Relaxed structures from a DFT study of Nb in place of Ta at the 180° domain wall on (11-20) in R3c LiTaO3

They can include metastable forms and reference structures, such as a clean host or a free molecule. Learned potentials proposed many of the starting structures, and made any amorphous part.

The defect with the wall at one place (Li44NbO132Ta43), relaxed in r2SCAN+rVV10:
220
Lattice="9.1771 2.954 0 -9.1771 5.908 0 4.5895 1.4774 28.1555" pbc="T T T"
O -1.566 2.265 0.307
O 3.019 4.873 0.335
O -6.155 5.219 0.306
O -1.57 7.827 0.335
O 3.115 2.045 0.644
O -1.474 4.998 0.645
Ta 1.833 0.611 1.282
Ta -2.756 3.566 1.281
Li 0.219 3.584 1.306
Ta 4.124 3.576 1.274
Li 7.074 3.579 1.304
Li -4.368 6.538 1.306
Ta -0.466 6.531 1.274
Li 2.485 6.533 1.304
O 5.407 4.999 1.933
O 0.818 7.952 1.933
O 5.405 2.293 2.214
O 0.816 5.247 2.214
O 0.826 1.934 2.272
O -3.763 4.888 2.272
O -1.464 3.396 2.837
O -6.052 6.35 2.837
O 3.123 3.762 2.93
O -1.465 6.716 2.929
O 7.712 3.514 3.188
O 3.124 6.468 3.189
Ta -0.491 2.063 3.838
Li 2.495 2.084 3.835
Ta 6.392 2.063 3.848
Ta -5.078 5.016 3.838
Li -2.093 5.038 3.835
Ta 1.803 5.017 3.847
Li 4.774 5.02 3.845
Li 0.185 7.974 3.845
O 0.829 3.509 4.497
O -3.76 6.463 4.497
O 0.835 0.802 4.754
O 5.433 3.405 4.84
O -3.754 3.756 4.755
O 0.845 6.359 4.84
O 3.139 4.882 5.399
O -1.45 7.836 5.399
O -1.46 2.278 5.485
O -6.048 5.233 5.485
O 3.123 2.032 5.742
O -1.465 4.986 5.742
Ta 1.804 0.585 6.4
Ta -2.784 3.54 6.402
Ta 4.097 3.54 6.392
Li 7.068 3.543 6.395
Li 0.201 3.561 6.404
Li -4.388 6.515 6.404
Ta -0.491 6.494 6.391
Li 2.48 6.497 6.394
O 5.418 4.991 7.051
O 0.829 7.946 7.051
O 5.418 2.285 7.309
O 0.83 5.239 7.31
O 0.831 1.919 7.402
O -3.758 4.873 7.402
O -1.468 3.412 7.967
O 3.111 3.77 8.026
O -6.057 6.366 7.967
O -1.478 6.723 8.025
O 7.701 3.522 8.306
O 3.112 6.476 8.306
Li 2.514 2.106 8.933
Li -2.075 5.061 8.933
Li 4.778 5.056 8.935
Li 0.191 8.01 8.935
Ta -0.461 2.088 8.956
Ta 6.419 2.098 8.965
Ta -5.051 5.043 8.957
Ta 1.829 5.053 8.965
O 0.82 3.522 9.595
O -3.768 6.476 9.594
O 5.315 3.397 9.903
O 9.905 3.742 9.933
O 0.725 6.351 9.905
O 5.316 6.696 9.933
O 3.041 4.85 10.547
O -1.549 7.804 10.547
O 7.633 5.196 10.575
O 3.044 8.15 10.575
O 2.949 2.116 10.884
O -1.641 5.07 10.885
Ta -2.646 3.536 11.514
Li 1.261 3.533 11.546
Ta 4.235 3.547 11.52
Li 8.167 3.533 11.545
Ta -7.234 6.492 11.515
Li -3.325 6.486 11.546
Ta -0.354 6.501 11.523
Li 3.578 6.487 11.544
O 5.244 5.072 12.172
O 0.655 8.027 12.172
O 0.66 1.871 12.455
O 5.239 2.226 12.509
O -3.928 4.824 12.456
O 0.649 5.181 12.509
O 2.939 3.718 13.075
O -1.651 6.674 13.076
O -1.654 3.352 13.173
O -6.242 6.306 13.174
O 7.529 3.604 13.432
O 2.942 6.558 13.43
Li 3.566 2.076 14.078
Li -1.023 5.028 14.076
Ta 1.973 5.049 14.079
Li 5.874 5.053 14.083
Ta 8.853 5.052 14.086
Ta -2.622 8.006 14.081
Li 1.29 8.009 14.08
Ta 4.266 8.005 14.086
O 0.64 3.613 14.734
O -3.948 6.566 14.736
O 5.226 3.366 14.989
O 0.64 6.323 14.987
O 9.806 3.717 15.088
O 5.22 6.671 15.088
O 2.928 8.141 15.65
O 2.929 4.838 15.721
O 7.517 5.189 15.65
O -1.66 7.789 15.724
O 2.928 2.132 15.986
O -1.655 5.085 15.988
Li 1.296 3.566 16.641
Ta 4.272 3.56 16.644
Li 8.18 3.56 16.631
Li -3.301 6.523 16.645
Ta -0.315 6.517 16.631
Li 3.588 6.514 16.637
Ta 6.561 6.519 16.64
Ta 1.975 9.472 16.639
O 5.223 5.086 17.293
O 0.63 8.04 17.292
O 5.214 2.234 17.629
O 9.814 4.843 17.559
O 0.631 5.192 17.633
O 5.229 7.798 17.557
O 2.924 3.718 18.197
O -1.664 6.668 18.201
O 7.517 6.317 18.289
O 2.926 9.271 18.288
O 7.517 3.61 18.541
O 2.929 6.567 18.543
Li 3.611 2.091 19.197
Li -1.004 5.043 19.199
Li 5.869 5.038 19.2
Ta 1.98 5.051 19.195
Ta 8.865 5.055 19.202
Nb -2.586 8 19.198
Li 1.289 7.999 19.199
Ta 4.274 8.006 19.201
O 0.637 3.614 19.855
O -3.959 6.564 19.855
O 5.213 3.368 20.106
O 0.628 6.318 20.107
O 9.805 3.715 20.198
O 5.22 6.668 20.198
O 2.93 4.845 20.84
O 7.515 5.191 20.76
O -1.658 7.802 20.84
O 2.924 8.142 20.762
O 2.926 2.132 21.104
O -1.662 5.088 21.102
Li 1.303 3.559 21.762
Ta 4.272 3.566 21.752
Li 8.181 3.573 21.756
Li -3.3 6.519 21.755
Ta -0.315 6.511 21.763
Li 3.587 6.52 21.754
Ta 6.561 6.52 21.753
Ta 1.975 9.473 21.753
O 5.227 5.085 22.41
O 0.637 8.036 22.408
O 5.223 2.233 22.745
O 9.812 4.835 22.673
O 0.636 5.183 22.745
O 5.224 7.791 22.673
O 2.923 3.716 23.309
O -1.664 6.669 23.306
O 7.521 6.32 23.404
O 2.931 9.273 23.404
O 7.525 3.611 23.659
O 2.936 6.564 23.66
Li 3.581 2.1 24.309
Ta 1.976 5.05 24.312
Li 5.861 5.032 24.317
Li -1.008 5.052 24.315
Ta 8.851 5.054 24.314
Ta -2.618 8.007 24.306
Li 1.272 7.984 24.317
Ta 4.263 8.007 24.315
O 0.647 3.605 24.965
O -3.942 6.558 24.964
O 5.231 3.352 25.222
O 0.641 6.305 25.22
O 9.82 3.721 25.319
O 5.232 6.674 25.319
O 2.957 4.825 25.942
O 7.532 5.181 25.884
O -1.634 7.778 25.938
O 2.943 8.135 25.885
O 12.127 5.073 26.222
O 7.538 8.027 26.222
Li 8.145 3.533 26.848
Li -3.304 6.487 26.849
Li 3.559 6.488 26.85
Li 1.284 3.533 26.851
Ta 4.239 3.536 26.881
Ta -0.351 6.493 26.879
Ta 6.529 6.502 26.873
Ta 1.94 9.456 26.871
O 5.244 5.069 27.51
O 0.654 8.024 27.509
O 5.34 2.241 27.82
O 9.924 4.851 27.848
O 0.751 5.197 27.819
O 5.334 7.804 27.847

The defect with the wall at one place (Li44NbO132Ta43), relaxed in r2SCAN+rVV10:
220
Lattice="9.1771 2.954 0 -9.1771 5.908 0 4.5895 1.4774 28.1555" pbc="T T T"
O -1.552 2.266 0.307
O 3.032 4.874 0.335
O -6.141 5.22 0.307
O -1.558 7.83 0.335
O 3.128 2.046 0.645
O -1.461 5.001 0.644
Ta 1.843 0.615 1.282
Ta -2.746 3.569 1.282
Li 0.224 3.582 1.305
Ta 4.133 3.579 1.276
Li 7.085 3.583 1.305
Li -4.362 6.538 1.307
Ta -0.457 6.535 1.273
Li 2.499 6.537 1.304
O 5.422 4.998 1.932
O 0.832 7.951 1.933
O 5.416 2.292 2.216
O 0.826 5.245 2.212
O 0.839 1.935 2.27
O -3.75 4.889 2.27
O -1.45 3.397 2.836
O -6.039 6.35 2.836
O 3.141 3.766 2.934
O -1.448 6.718 2.933
O 7.724 3.512 3.191
O 3.135 6.466 3.19
Ta -0.48 2.064 3.84
Li 2.51 2.086 3.837
Ta 6.401 2.064 3.848
Ta -5.069 5.018 3.84
Li -2.078 5.039 3.838
Ta 1.806 5.021 3.843
Li 4.79 5.019 3.839
Li 0.202 7.971 3.845
O 0.847 3.506 4.495
O -3.742 6.459 4.495
O 0.851 0.797 4.751
O 5.445 3.4 4.848
O -3.74 3.75 4.751
O 0.858 6.355 4.846
O 3.146 4.887 5.41
O -1.442 7.837 5.41
O -1.442 2.28 5.481
O -6.029 5.236 5.482
O 3.146 2.033 5.747
O -1.445 4.984 5.746
Ta 1.807 0.598 6.402
Ta -2.779 3.551 6.402
Li 0.196 3.551 6.401
Ta 4.097 3.559 6.392
Li 7.082 3.554 6.402
Li -4.399 6.499 6.398
Ta -0.491 6.506 6.404
Li 2.479 6.512 6.394
O 5.445 4.981 7.051
O 0.856 7.937 7.051
O 5.439 2.268 7.315
O 0.852 5.225 7.314
O 0.857 1.927 7.393
O -3.734 4.878 7.395
O -1.439 3.401 7.958
O 3.153 3.752 8.048
O -6.024 6.355 7.958
O -1.433 6.702 8.049
O 7.742 3.505 8.3
O 3.146 6.456 8.302
Ta -0.493 2.065 8.955
Li 2.493 2.073 8.957
Nb 6.368 2.071 8.957
Ta -5.082 5.016 8.954
Li -2.087 5.032 8.956
Ta 1.802 5.02 8.959
Li 4.786 5.028 8.955
Li 0.171 7.981 8.959
O 0.853 3.503 9.611
O -3.735 6.46 9.613
O 10.033 3.753 9.867
O 5.442 6.707 9.867
O 5.445 3.402 9.953
O 0.857 6.352 9.957
O 3.15 4.877 10.521
O -1.433 7.835 10.525
O 7.73 5.226 10.598
O 3.145 8.181 10.597
O 3.153 2.029 10.863
O -1.441 4.983 10.863
Li 7.082 3.547 11.509
Li 0.194 3.557 11.517
Ta 4.097 3.553 11.524
Ta 10.984 3.551 11.516
Li -4.398 6.51 11.524
Ta -0.49 6.51 11.51
Li 2.486 6.505 11.514
Ta 6.397 6.506 11.516
O 5.437 4.986 12.167
O 0.854 7.938 12.169
O 5.442 2.282 12.431
O 0.854 5.233 12.434
O 0.854 1.929 12.505
O -3.735 4.883 12.505
O -1.438 3.4 13.067
O -6.024 6.354 13.067
O 3.142 3.748 13.168
O -1.444 6.705 13.165
O 7.731 3.506 13.418
O 3.142 6.458 13.42
Li 2.493 2.061 14.074
Ta 6.404 2.064 14.074
Li -2.092 5.018 14.072
Ta 1.809 5.023 14.076
Li 4.805 5.043 14.079
Ta 8.694 5.02 14.069
Li 0.216 7.995 14.076
Ta 4.106 7.973 14.069
O 0.84 3.514 14.725
O -3.748 6.468 14.723
O 10.024 3.765 14.981
O 5.436 6.72 14.981
O 5.433 3.397 15.078
O 0.843 6.354 15.079
O 3.133 4.891 15.644
O -1.456 7.845 15.645
O 7.71 5.246 15.699
O 3.122 8.2 15.7
O 3.127 2.044 15.982
O -1.461 4.999 15.982
Li 0.204 3.584 16.61
Ta 4.136 3.569 16.63
Li 7.108 3.584 16.609
Ta 11.016 3.579 16.64
Li -4.385 6.538 16.609
Ta -0.454 6.523 16.634
Li 2.521 6.537 16.609
Ta 6.428 6.533 16.641
O 5.423 5.001 17.269
O 0.833 7.955 17.27
O 5.331 2.267 17.607
O 9.915 4.875 17.579
O 0.742 5.222 17.607
O 5.326 7.829 17.579
O 3.057 3.721 18.249
O 7.643 6.329 18.221
O 3.054 9.283 18.222
O -1.533 6.674 18.251
O 7.55 3.595 18.56
O 2.962 6.55 18.56
Li 3.591 2.061 19.219
Li -0.997 5.014 19.22
Ta 1.954 5.017 19.189
Li 5.856 5.01 19.221
Ta 8.833 5.028 19.197
Ta -2.637 7.973 19.19
Li 1.269 7.963 19.222
Ta 4.244 7.982 19.197
O 0.67 3.595 19.848
O -3.919 6.549 19.849
O 5.26 3.348 20.129
O 0.671 6.301 20.128
O 9.839 3.705 20.187
O 5.251 6.659 20.187
O 2.953 4.832 20.844
O 7.54 5.198 20.752
O -1.636 7.786 20.845
O 2.952 8.152 20.752
O 2.953 2.125 21.103
O -1.636 5.079 21.104
Li 1.302 3.574 21.76
Ta 4.273 3.577 21.763
Li 8.17 3.556 21.75
Li -3.286 6.528 21.76
Ta -0.315 6.531 21.762
Li 3.581 6.51 21.75
Ta 6.566 6.531 21.753
Ta 1.978 9.485 21.754
O 5.247 5.085 22.413
O 0.659 8.039 22.412
O 9.83 4.838 22.669
O 5.242 7.792 22.67
O 5.232 2.234 22.755
O 0.644 5.189 22.755
O 2.938 3.711 23.314
O -1.651 6.665 23.314
O 7.536 6.315 23.4
O 2.948 9.269 23.4
O 7.542 3.608 23.657
O 2.953 6.562 23.657
Li 3.597 2.097 24.31
Li 5.876 5.033 24.32
Li -0.992 5.051 24.31
Ta 1.979 5.054 24.307
Ta 8.861 5.054 24.316
Ta -2.609 8.008 24.307
Li 1.287 7.987 24.319
Ta 4.273 8.008 24.317
O 0.659 3.602 24.966
O -3.93 6.556 24.966
O 5.248 3.355 25.225
O 0.659 6.309 25.225
O 9.835 3.721 25.317
O 5.246 6.675 25.317
O 2.966 4.824 25.941
O 7.545 5.182 25.883
O -1.622 7.778 25.941
O 2.956 8.136 25.883
O 12.141 5.072 26.221
O 7.553 8.026 26.221
Li 8.15 3.533 26.849
Li 3.563 6.486 26.848
Li 1.297 3.537 26.851
Ta 4.248 3.54 26.88
Li -3.291 6.491 26.85
Ta -0.341 6.495 26.881
Ta 6.539 6.505 26.873
Ta 1.949 9.46 26.872
O 5.256 5.072 27.51
O 0.667 8.026 27.51
O 5.352 2.243 27.82
O 9.937 4.852 27.849
O 0.763 5.197 27.82
O 5.349 7.806 27.848

The defect with the wall at one place (Li44NbO132Ta43), relaxed in r2SCAN+rVV10:
220
Lattice="9.1771 2.954 0 -9.1771 5.908 0 4.5895 1.4774 28.1555" pbc="T T T"
O -1.567 2.265 0.307
O 3.019 4.874 0.336
O -6.156 5.219 0.306
O -1.57 7.828 0.335
O 3.114 2.045 0.645
O -1.475 4.999 0.645
Ta 1.831 0.612 1.282
Ta -2.757 3.566 1.281
Li 0.218 3.584 1.306
Ta 4.123 3.576 1.275
Li 7.072 3.58 1.304
Li -4.37 6.538 1.307
Ta -0.467 6.531 1.274
Li 2.484 6.534 1.305
O 5.406 4.999 1.933
O 0.817 7.953 1.933
O 5.404 2.293 2.214
O 0.815 5.247 2.213
O 0.825 1.935 2.272
O -3.764 4.889 2.272
O -1.465 3.397 2.837
O -6.054 6.35 2.837
O 3.123 3.763 2.93
O -1.466 6.716 2.93
O 7.711 3.515 3.188
O 3.122 6.469 3.189
Ta -0.492 2.064 3.838
Li 2.493 2.085 3.835
Ta 6.392 2.063 3.848
Ta -5.079 5.017 3.838
Li -2.095 5.038 3.836
Ta 1.801 5.018 3.847
Li 4.772 5.021 3.844
Li 0.185 7.974 3.846
O 0.828 3.509 4.498
O -3.761 6.463 4.497
O 0.834 0.803 4.754
O 5.432 3.406 4.84
O -3.755 3.756 4.755
O 0.843 6.36 4.84
O 3.138 4.883 5.399
O -1.45 7.836 5.399
O -1.461 2.279 5.485
O -6.049 5.234 5.485
O 3.123 2.033 5.741
O -1.466 4.986 5.742
Ta 1.804 0.586 6.4
Ta -2.786 3.541 6.402
Ta 4.098 3.541 6.389
Li 7.069 3.543 6.395
Li 0.2 3.562 6.405
Li -4.388 6.515 6.405
Ta -0.491 6.493 6.394
Li 2.477 6.497 6.394
O 5.416 4.992 7.051
O 0.828 7.947 7.051
O 5.417 2.285 7.309
O 0.829 5.241 7.31
O 0.83 1.92 7.403
O -3.759 4.874 7.403
O -1.47 3.413 7.968
O 3.109 3.769 8.025
O -6.058 6.367 7.968
O -1.479 6.725 8.027
O 7.7 3.522 8.307
O 3.113 6.477 8.304
Li 2.512 2.105 8.932
Li -2.079 5.062 8.934
Li 4.784 5.058 8.937
Li 0.191 8.014 8.931
Ta -0.462 2.089 8.957
Ta 6.415 2.1 8.965
Ta -5.052 5.044 8.958
Ta 1.836 5.048 8.964
O 0.818 3.524 9.595
O -3.769 6.477 9.595
O 5.312 3.399 9.903
O 9.902 3.743 9.934
O 0.727 6.354 9.9
O 5.317 6.699 9.933
O 3.038 4.853 10.546
O -1.551 7.804 10.549
O 7.631 5.197 10.575
O 3.042 8.151 10.576
O 2.943 2.119 10.884
O -1.64 5.072 10.886
Ta -2.647 3.538 11.516
Li 1.266 3.534 11.546
Ta 4.237 3.544 11.526
Li 8.174 3.533 11.537
Ta -7.234 6.494 11.518
Ta -0.348 6.501 11.51
Li 3.58 6.488 11.546
Li -3.323 6.492 11.55
O 5.242 5.075 12.172
O 0.651 8.029 12.173
O 0.658 1.872 12.457
O 5.229 2.226 12.507
O -3.927 4.827 12.455
O 0.646 5.184 12.511
O 2.936 3.723 13.075
O -1.653 6.674 13.076
O -1.652 3.353 13.174
O -6.243 6.308 13.174
O 7.527 3.605 13.425
O 2.939 6.561 13.429
Li 3.599 2.078 14.079
Li -1.02 5.034 14.078
Li 5.871 5.049 14.083
Ta 1.973 5.058 14.079
Ta 8.859 5.062 14.09
Nb -2.593 8.009 14.079
Li 1.288 8.008 14.082
Ta 4.271 8.012 14.088
O 0.641 3.615 14.74
O -3.955 6.566 14.741
O 5.219 3.371 14.988
O 0.633 6.321 14.988
O 9.803 3.717 15.087
O 5.218 6.67 15.087
O 7.515 5.187 15.647
O 2.925 8.139 15.649
O 2.927 4.839 15.723
O -1.66 7.797 15.721
O 2.929 2.132 15.989
O -1.659 5.088 15.987
Li 1.304 3.563 16.644
Ta 4.272 3.564 16.634
Li 8.182 3.567 16.64
Li -3.3 6.521 16.637
Ta -0.316 6.51 16.645
Li 3.586 6.514 16.637
Ta 6.56 6.518 16.638
Ta 1.974 9.471 16.636
O 5.221 5.088 17.292
O 0.63 8.039 17.291
O 5.223 2.238 17.632
O 9.813 4.841 17.557
O 0.636 5.188 17.631
O 5.226 7.797 17.556
O 2.925 3.716 18.199
O -1.662 6.67 18.196
O 7.516 6.318 18.287
O 2.925 9.271 18.287
O 7.518 3.612 18.546
O 2.929 6.565 18.547
Li 3.579 2.088 19.195
Li -1.009 5.042 19.2
Ta 1.98 5.042 19.201
Li 5.873 5.042 19.198
Ta 8.858 5.045 19.198
Ta -2.614 7.998 19.195
Li 1.284 7.996 19.198
Ta 4.269 7.998 19.198
O 0.635 3.612 19.85
O -3.954 6.565 19.848
O 5.221 3.363 20.108
O 0.631 6.317 20.107
O 9.809 3.716 20.198
O 5.22 6.67 20.198
O 2.934 4.844 20.841
O 7.516 5.191 20.763
O -1.657 7.796 20.837
O 2.928 8.146 20.763
O 2.927 2.133 21.103
O -1.662 5.086 21.104
Li 1.291 3.56 21.76
Ta 4.27 3.563 21.759
Li 8.175 3.564 21.753
Li -3.295 6.514 21.757
Ta -0.32 6.519 21.756
Li 3.588 6.521 21.755
Ta 6.563 6.518 21.755
Ta 1.975 9.473 21.755
O 5.226 5.084 22.41
O 0.637 8.039 22.408
O 5.223 2.231 22.745
O 9.813 4.836 22.674
O 0.634 5.187 22.745
O 5.224 7.79 22.674
O 2.924 3.715 23.308
O -1.664 6.67 23.308
O 7.52 6.32 23.406
O 2.932 9.274 23.406
O 7.524 3.611 23.659
O 2.935 6.565 23.66
Li 3.58 2.099 24.313
Li 5.86 5.031 24.319
Li -1.008 5.053 24.312
Ta 1.97 5.052 24.309
Ta 8.85 5.053 24.315
Ta -2.617 8.005 24.309
Li 1.271 7.985 24.317
Ta 4.263 8.006 24.316
O 0.646 3.604 24.965
O -3.942 6.558 24.965
O 5.229 3.352 25.221
O 0.641 6.306 25.222
O 9.82 3.72 25.32
O 5.231 6.674 25.32
O 2.954 4.825 25.94
O 7.531 5.181 25.886
O -1.634 7.779 25.94
O 2.943 8.135 25.886
O 12.126 5.073 26.223
O 7.538 8.027 26.222
Li 1.284 3.533 26.85
Li 8.144 3.534 26.849
Li 3.557 6.487 26.849
Ta 4.237 3.538 26.88
Li -3.305 6.488 26.85
Ta -0.352 6.492 26.881
Ta 6.529 6.503 26.874
Ta 1.939 9.456 26.872
O 5.242 5.07 27.51
O 0.654 8.024 27.511
O 5.338 2.242 27.819
O 9.923 4.851 27.848
O 0.75 5.196 27.819
O 5.334 7.805 27.848

The defect with the wall at one place (Li44NbO132Ta43), relaxed in r2SCAN+rVV10:
220
Lattice="9.1771 2.954 0 -9.1771 5.908 0 4.5895 1.4774 28.1555" pbc="T T T"
O -1.567 2.265 0.305
O 3.017 4.875 0.337
O -6.155 5.219 0.305
O -1.572 7.829 0.337
O 3.115 2.046 0.645
O -1.474 5 0.645
Ta 1.831 0.614 1.283
Ta -2.757 3.568 1.283
Li 0.213 3.583 1.307
Ta 4.12 3.579 1.274
Li 7.072 3.583 1.305
Li -4.376 6.537 1.307
Ta -0.468 6.533 1.274
Li 2.484 6.537 1.305
O 5.408 4.998 1.933
O 0.819 7.952 1.933
O 5.401 2.292 2.217
O 0.813 5.246 2.217
O 0.826 1.935 2.268
O -3.763 4.889 2.268
O -1.462 3.395 2.833
O -6.05 6.349 2.833
O 3.126 3.764 2.935
O -1.462 6.718 2.935
O 7.71 3.511 3.19
O 3.122 6.465 3.191
Ta -0.492 2.061 3.84
Li 2.498 2.083 3.836
Ta 6.388 2.062 3.845
Ta -5.081 5.015 3.84
Li -2.091 5.037 3.837
Ta 1.798 5.016 3.846
Li 4.78 5.018 3.842
Li 0.191 7.972 3.843
O 0.831 3.506 4.497
O -3.758 6.46 4.497
O 0.838 0.797 4.747
O -3.751 3.752 4.748
O 5.433 3.401 4.85
O 0.844 6.354 4.85
O 3.133 4.883 5.412
O -1.455 7.837 5.412
O -1.46 2.278 5.477
O -6.049 5.233 5.477
O 3.131 2.034 5.744
O -1.457 4.988 5.745
Ta 1.797 0.598 6.402
Ta -2.792 3.551 6.403
Li 0.178 3.555 6.404
Ta 4.093 3.551 6.394
Li 7.063 3.554 6.395
Li -4.41 6.508 6.404
Ta -0.497 6.505 6.397
Li 2.472 6.509 6.394
O 5.425 4.988 7.054
O 0.837 7.942 7.053
O 5.423 2.279 7.321
O 0.835 5.233 7.321
O 0.839 1.93 7.387
O -3.749 4.884 7.387
O -1.45 3.4 7.948
O -6.039 6.355 7.948
O 3.132 3.75 8.05
O -1.456 6.705 8.051
O 7.714 3.506 8.302
O 3.126 6.46 8.301
Ta -0.496 2.062 8.954
Li 2.484 2.061 8.956
Ta 6.39 2.061 8.959
Ta -5.085 5.017 8.953
Li -2.104 5.016 8.955
Ta 1.806 5.012 8.957
Li 4.794 5.037 8.964
Li 0.205 7.994 8.96
O 0.827 3.512 9.608
O -3.762 6.465 9.608
O 10.009 3.765 9.864
O 5.42 6.719 9.864
O 5.422 3.395 9.966
O 0.834 6.35 9.963
O 3.121 4.89 10.529
O -1.469 7.843 10.531
O 7.695 5.247 10.581
O 3.106 8.201 10.581
O 3.111 2.045 10.864
O -1.474 4.997 10.864
Li 0.188 3.582 11.494
Ta 4.125 3.565 11.518
Li 7.091 3.583 11.487
Ta 11.003 3.58 11.527
Li -4.398 6.536 11.495
Ta -0.456 6.519 11.507
Li 2.517 6.538 11.491
Ta 6.414 6.533 11.526
O 5.409 5 12.153
O 0.818 7.956 12.155
O 0.721 1.922 12.463
O 5.312 2.267 12.494
O -3.865 4.876 12.461
O 0.728 5.218 12.493
O -1.548 3.374 13.104
O 3.044 3.72 13.136
O -6.137 6.33 13.103
O -1.542 6.668 13.133
O 7.536 3.594 13.44
O 2.947 6.55 13.442
Li 3.611 2.061 14.105
Li -1.005 5.013 14.104
Ta 1.949 5.024 14.071
Li 5.846 5.006 14.106
Ta 8.828 5.038 14.088
Nb -2.623 7.972 14.065
Li 1.263 7.965 14.105
Ta 4.239 7.99 14.086
O 0.654 3.599 14.736
O -3.941 6.551 14.736
O 5.242 3.353 15.014
O 0.656 6.303 15.012
O 9.822 3.705 15.067
O 5.237 6.659 15.067
O 7.523 5.197 15.632
O 2.933 8.15 15.633
O 2.931 4.832 15.734
O -1.657 7.786 15.729
O 2.939 2.128 15.989
O -1.65 5.083 15.988
Li 1.297 3.578 16.643
Ta 4.267 3.575 16.638
Li 8.154 3.556 16.636
Li -3.302 6.537 16.634
Ta -0.323 6.524 16.647
Li 3.562 6.507 16.636
Ta 6.553 6.53 16.638
Ta 1.967 9.484 16.637
O 5.229 5.091 17.295
O 0.638 8.043 17.292
O 9.814 4.843 17.548
O 5.226 7.799 17.548
O 5.217 2.24 17.645
O 0.629 5.192 17.644
O 2.924 3.712 18.207
O -1.663 6.667 18.205
O 7.519 6.314 18.279
O 2.929 9.267 18.279
O 7.52 3.61 18.545
O 2.931 6.564 18.546
Li 3.586 2.088 19.191
Li -1.002 5.041 19.195
Ta 1.976 5.042 19.198
Li 5.876 5.041 19.198
Ta 8.857 5.044 19.198
Ta -2.617 7.999 19.195
Li 1.287 7.995 19.198
Ta 4.268 7.998 19.198
O 0.633 3.61 19.851
O -3.955 6.563 19.851
O 5.224 3.366 20.112
O 0.634 6.319 20.111
O 9.812 3.716 20.193
O 5.223 6.67 20.193
O 2.93 4.844 20.843
O 7.517 5.193 20.759
O -1.66 7.796 20.841
O 2.929 8.147 20.759
O 2.928 2.132 21.102
O -1.661 5.086 21.103
Li 1.291 3.564 21.76
Ta 4.267 3.566 21.758
Li 8.171 3.564 21.753
Li -3.295 6.518 21.759
Ta -0.322 6.521 21.756
Li 3.584 6.519 21.755
Ta 6.563 6.52 21.754
Ta 1.974 9.475 21.754
O 5.226 5.086 22.408
O 0.638 8.041 22.407
O 5.221 2.234 22.747
O 9.813 4.837 22.673
O 0.632 5.189 22.747
O 5.224 7.79 22.673
O 2.923 3.716 23.309
O -1.666 6.67 23.309
O 7.522 6.32 23.404
O 2.933 9.274 23.404
O 7.524 3.612 23.659
O 2.935 6.566 23.659
Li 3.581 2.101 24.313
Li 5.859 5.03 24.317
Li -1.007 5.055 24.312
Ta 1.97 5.053 24.309
Ta 8.851 5.053 24.315
Ta -2.618 8.006 24.309
Li 1.27 7.984 24.317
Ta 4.262 8.007 24.315
O 0.646 3.604 24.965
O -3.942 6.558 24.965
O 5.23 3.353 25.221
O 0.641 6.307 25.222
O 9.82 3.72 25.32
O 5.232 6.675 25.32
O 2.954 4.825 25.939
O 7.532 5.182 25.886
O -1.634 7.779 25.94
O 2.943 8.136 25.886
O 12.126 5.073 26.223
O 7.538 8.027 26.222
Li 8.143 3.533 26.849
Li 3.554 6.487 26.849
Li 1.286 3.534 26.851
Ta 4.237 3.538 26.881
Li -3.302 6.489 26.851
Ta -0.352 6.492 26.881
Ta 6.527 6.503 26.872
Ta 1.938 9.457 26.872
O 5.242 5.071 27.51
O 0.654 8.025 27.51
O 5.34 2.242 27.818
O 9.923 4.851 27.85
O 0.751 5.196 27.818
O 5.334 7.805 27.85
